Relaxed structures: P3121 IrGe4(0001) on P63/mmc Sm(0001)

1 cell of IrGe4(0001) on 3 of Sm(0001), with [2-1-10] along [1-100]; the film is strained by +1.4% and +1.4% in the plane and −0.9% along its normal. The learned potential PET-MAD placed the film on the substrate, for up to three pairs of terminations. DFT then relaxed up to 6 Å on each side of the interface, with the rest of the substrate held and the rest of the film rigid, and the same atoms of each slab alone.

The interface (20 Ge, 5 Ir and 12 Sm atoms), relaxed in r2SCAN+rVV10:
37
Lattice="0 6.2897 0 -5.447 -3.1448 0 0 0 35.84" pbc="T T F"
Sm -5.445 -1.056 6.766
Sm -3.63 2.089 6.766
Sm -1.814 5.233 6.766
Sm -3.626 0.001 9.551
Sm -5.442 3.146 9.551
Sm -1.81 3.146 9.551
Sm -3.624 4.048 12.435
Sm -0.132 4.294 12.366
Sm -1.666 1.123 12.474
Sm -3.792 0.034 14.871
Sm -1.819 3.383 15.705
Sm -0.01 0.038 15.802
Ge -2.499 1.049 17.241
Ir -4.97 0.85 17.492
Ge -3.705 -1.346 17.629
Ge -1.198 5.5 18.583
Ge -1.214 2.675 18.793
Ge -4.005 1.827 19.62
Ir -2.931 4.13 19.96
Ge -5.427 -2.028 20.342
Ge -0.802 4.918 21.229
Ge -3.282 0.025 21.277
Ge -2.626 2.918 22.165
Ir -1.196 0.835 22.533
Ge -5.222 -0.223 22.915
Ge -4.559 3.193 23.82
Ge -1.605 4.918 23.829
Ge -2.353 1.159 24.781
Ir -4.909 1.023 25.082
Ge -3.882 -1.255 25.467
Ge -1.154 -0.664 26.423
Ge -1.182 2.751 26.462
Ge -3.954 1.993 27.271
Ir -2.923 4.237 27.534
Ge -5.384 -1.914 28.168
Ge -3.853 0.058 29.047
Ge -1.336 5.399 29.14

The strained slab of P3121 IrGe4(0001) alone (20 Ge and 5 Ir atoms), relaxed in r2SCAN+rVV10:
25
Lattice="0 6.2897 0 -5.447 -3.1448 0 0 0 25.6" pbc="T T F"
Ge -2.356 1.511 6.67
Ge -0.884 -0.434 6.84
Ir -4.736 1.036 7.278
Ge -3.229 -0.751 7.9
Ge -1.087 2.925 8.454
Ge -4.149 1.945 9.412
Ir -2.951 4.093 9.785
Ge -5.408 -1.821 10.095
Ge -0.848 4.999 10.809
Ge -3.299 0.068 10.962
Ge -2.594 2.939 11.944
Ir -1.213 0.838 12.238
Ge -5.239 -0.22 12.62
Ge -4.576 3.197 13.525
Ge -1.622 4.922 13.534
Ge -2.37 1.163 14.485
Ir -4.926 1.026 14.787
Ge -3.899 -1.251 15.172
Ge -1.171 -0.66 16.127
Ge -1.199 2.755 16.167
Ge -3.971 1.996 16.975
Ir -2.939 4.24 17.238
Ge -5.401 -1.91 17.873
Ge -3.87 0.062 18.751
Ge -1.353 5.403 18.845

The interface (20 Ge, 5 Ir and 12 Sm atoms), relaxed in r2SCAN+rVV10:
37
Lattice="0 6.2897 0 -5.447 -3.1448 0 0 0 35.84" pbc="T T F"
Sm -5.445 -1.056 6.762
Sm -3.63 2.089 6.762
Sm -1.814 5.233 6.762
Sm -3.626 0.001 9.547
Sm -5.442 3.146 9.547
Sm -1.81 3.146 9.547
Sm -1.638 1.195 12.294
Sm -3.645 4.031 12.277
Sm -0.176 4.323 12.753
Sm -3.249 -0.272 14.671
Sm -0.251 0.501 15.689
Sm -2.205 2.998 15.82
Ge -4.787 1.114 16.563
Ge -3.835 -1.368 17.449
Ir -2.525 0.697 17.746
Ge -1.116 4.973 18.188
Ge -2.846 2.923 18.909
Ge -0.433 1.522 18.962
Ge -3.651 0.352 19.977
Ir -0.73 3.703 20.296
Ge -5.029 2.848 20.599
Ge -2.454 -1.215 21.594
Ge -2.459 2.238 21.556
Ge -5.286 -0.343 22.47
Ir -4.191 3.673 22.845
Ge -1.262 0.34 23.228
Ge -4.541 1.487 24.122
Ge -2.041 2.929 24.153
Ge -3.904 -1.403 25.073
Ir -2.488 0.693 25.395
Ge -1.005 4.965 25.824
Ge -2.978 2.981 26.675
Ge -0.407 1.47 26.751
Ge -3.737 0.607 27.674
Ir -0.807 3.654 27.85
Ge -5.271 2.733 28.47
Ge -2.654 2.62 29.191

The strained slab of P3121 IrGe4(0001) alone (20 Ge and 5 Ir atoms), relaxed in r2SCAN+rVV10:
25
Lattice="0 6.2897 0 -5.447 -3.1448 0 0 0 25.6" pbc="T T F"
Ge -4.139 2.245 6.577
Ge -3.834 -1.423 7.212
Ir -2.586 0.66 7.684
Ge -0.862 5.213 8.036
Ge -0.43 1.569 8.692
Ge -2.821 2.973 8.752
Ge -3.694 0.332 9.789
Ir -0.757 3.688 10.091
Ge -4.994 2.826 10.43
Ge -2.44 -1.211 11.419
Ge -2.465 2.219 11.385
Ge -5.291 -0.32 12.294
Ir -4.197 3.696 12.67
Ge -1.268 0.363 13.052
Ge -4.546 1.51 13.946
Ge -2.046 2.952 13.977
Ge -3.909 -1.381 14.898
Ir -2.494 0.715 15.219
Ge -1.01 4.988 15.648
Ge -2.983 3.004 16.499
Ge -0.412 1.493 16.575
Ge -3.742 0.63 17.499
Ir -0.812 3.677 17.674
Ge -5.277 2.756 18.294
Ge -2.659 2.643 19.015

The interface (20 Ge, 5 Ir and 12 Sm atoms), relaxed in r2SCAN+rVV10:
37
Lattice="0 6.2897 0 -5.447 -3.1448 0 0 0 35.84" pbc="T T F"
Sm -5.445 -1.056 6.78
Sm -3.63 2.089 6.78
Sm -1.814 5.233 6.78
Sm -3.626 0.001 9.565
Sm -5.442 3.146 9.565
Sm -1.81 3.146 9.565
Sm -3.725 -2.03 12.427
Sm -1.818 0.913 12.455
Sm -5.319 1.092 12.453
Sm -1.866 3.165 14.919
Sm 0 6.207 15.615
Sm -3.547 -0.088 15.789
Ge -0.615 2.288 17.301
Ge -3.328 2.254 17.455
Ge -1.696 4.67 17.674
Ir -4.126 -1.95 18.492
Ge -3.109 0.28 18.966
Ge -0.384 5.904 19.571
Ge -0.351 2.498 19.922
Ge -3.133 3.476 20.641
Ir -2.084 1.122 21.037
Ge -4.637 1.094 21.367
Ge -5.403 -2.736 22.337
Ge -2.433 -1.041 22.329
Ge -1.767 2.37 23.234
Ir -0.35 4.455 23.611
Ge -4.374 -0.774 23.997
Ge -3.716 2.078 24.918
Ge -0.713 0.322 25.066
Ge -1.573 4.008 25.769
Ir -4.045 -1.953 26.109
Ge -2.88 0.217 26.496
Ge -0.454 2.386 27.436
Ge -3.722 2.983 28.079
Ir -2.271 1.132 28.6
Ge -0.637 5.775 29.011
Ge -4.628 0.643 29.156

The strained slab of P3121 IrGe4(0001) alone (20 Ge and 5 Ir atoms), relaxed in r2SCAN+rVV10:
25
Lattice="0 6.2897 0 -5.447 -3.1448 0 0 0 25.6" pbc="T T F"
Ge -0.539 2.188 6.776
Ge -3.38 2.225 6.853
Ge -1.625 4.234 7.786
Ir -4.109 -1.979 8.136
Ge -3.127 0.33 8.502
Ge -0.377 5.975 9.241
Ge -0.405 2.546 9.5
Ge -3.082 3.413 10.222
Ir -2.082 1.078 10.687
Ge -4.595 1.034 11.009
Ge -2.437 -1.097 11.944
Ge -5.407 -2.792 11.953
Ge -1.771 2.314 12.85
Ir -0.355 4.4 13.226
Ge -4.379 -0.829 13.612
Ge -3.72 2.022 14.534
Ge -0.717 0.266 14.681
Ge -1.577 3.952 15.384
Ir -4.049 -2.009 15.725
Ge -2.885 0.162 16.112
Ge -0.459 2.331 17.052
Ge -3.726 2.927 17.695
Ir -2.275 1.077 18.216
Ge -0.642 5.72 18.627
Ge -4.633 0.587 18.771
